Relaxed structures: Zn0.1875Cd0.8125Se/CdS0.875Se0.125 on InP(001)

Each layer is strained to the substrate's lattice, and an alloy is one quasirandom cell.

A superlattice of the two layers (Cd44S21Se27Zn4), relaxed in r2SCAN:
96
Lattice="8.3226 0 0 0 8.3226 0 0 0 36.3791" pbc="T T T"
Cd 0.004 4.167 0.72
Cd 4.162 4.163 0.777
Zn 0.023 8.309 0.769
Cd 4.153 8.319 0.818
Se 6.382 8.318 2.239
Se 2.057 4.162 2.347
Se 6.269 4.162 2.34
Se 1.953 8.317 2.269
Cd 6.331 2.049 3.895
Cd 1.994 2.056 3.907
Cd 1.995 6.262 3.913
Cd 6.33 6.27 3.9
Se 4.166 2.073 5.379
Se 4.166 6.248 5.384
Se 8.32 2.08 5.635
Se 8.319 6.241 5.638
Cd 4.161 0.001 6.976
Zn 8.321 0 6.974
Cd 4.162 4.159 6.976
Zn 8.32 4.16 6.985
Se 1.966 0.001 8.422
Se 6.354 0.001 8.423
Se 1.962 4.161 8.445
Se 6.358 4.161 8.446
Cd 2.004 2.067 10.045
Cd 6.313 2.068 10.043
Cd 2.005 6.256 10.043
Cd 6.312 6.255 10.042
Se 4.16 2.087 11.546
Se 4.16 6.237 11.546
Se 8.318 1.974 11.749
Se 8.318 6.348 11.746
Cd 4.165 0.001 13.149
Cd 4.16 4.162 13.157
Cd 8.32 4.163 13.211
Zn 8.312 8.321 13.199
Se 1.98 -0.001 14.63
Se 6.335 -0.001 14.655
Se 2.098 4.165 14.78
Se 6.221 4.165 14.784
Cd 2.062 2.03 16.305
Cd 6.258 2.043 16.325
Cd 2.072 6.296 16.312
Cd 6.247 6.284 16.333
Se 4.151 2.039 17.903
Se 0.009 2.054 17.941
Se 0.008 6.273 17.935
Se 4.15 6.286 17.916
Cd 0.061 4.167 19.503
Cd 4.095 4.158 19.461
Cd 0.001 -0.001 19.59
Cd 4.158 0.006 19.574
S 2.092 4.165 21.022
Se 6.227 4.166 21.006
S 2.086 8.321 21.043
S 6.235 8.321 21.037
Cd 6.229 2.036 22.543
Cd 2.091 2.087 22.491
Cd 2.087 6.238 22.501
Cd 6.233 6.291 22.553
S 0.012 2.077 23.95
S 4.146 2.075 23.986
S 0.013 6.249 23.975
S 4.147 6.249 23.994
Cd 0.003 0.014 25.423
Cd 4.162 4.16 25.441
Cd 8.321 4.151 25.408
Cd 4.157 0.003 25.455
S 2.069 0.017 26.889
S 6.253 0.017 26.892
S 2.068 4.145 26.881
S 6.254 4.145 26.883
Cd 2.026 6.242 28.305
Cd 6.299 6.237 28.318
Cd 2.081 2.081 28.366
Cd 6.242 2.086 28.38
S 0.008 2.074 29.829
S 4.155 2.082 29.836
S 0.008 6.249 29.833
Se 4.155 6.239 29.841
Cd 0.003 0.002 31.304
Cd 0.057 4.16 31.273
Cd 4.162 0.057 31.366
Cd 4.106 4.102 31.368
S 2.065 0.009 32.788
S 6.261 0.011 32.785
S 2.047 4.149 32.853
Se 6.278 4.151 32.854
Cd 2.046 2.051 34.293
Cd 2.059 6.268 34.268
Cd 6.27 6.327 34.331
Cd 6.281 1.994 34.356
S 4.147 2.066 35.726
S 4.148 6.255 35.718
S 0.021 1.937 35.831
S 0.022 6.378 35.802
